Relaxed surfaces of SiTe (Cmc21)

Miller indices refer to the conventional cell with roughly a = 3.9 Å, b = 15.4 Å, c = 4.1 Å. A slab's termination, or an adsorbate's site, needn't be the most stable one. Unless it was free, the lattice is the bulk crystal's, which may come from another functional.

A (010) slab (4 Si and 4 Te atoms), relaxed in r2SCAN+D4:
8
Lattice="3.8351 0 0 0 4.0681 0 0 0 26.1092" pbc="T T F"
Te 0 0.414 7.137
Si 1.918 0.022 8.738
Si 1.918 2.056 9.952
Te 0 2.462 11.556
Te 1.918 0.428 14.553
Si 0 0.022 16.158
Si 0 2.056 17.372
Te 1.918 2.448 18.972
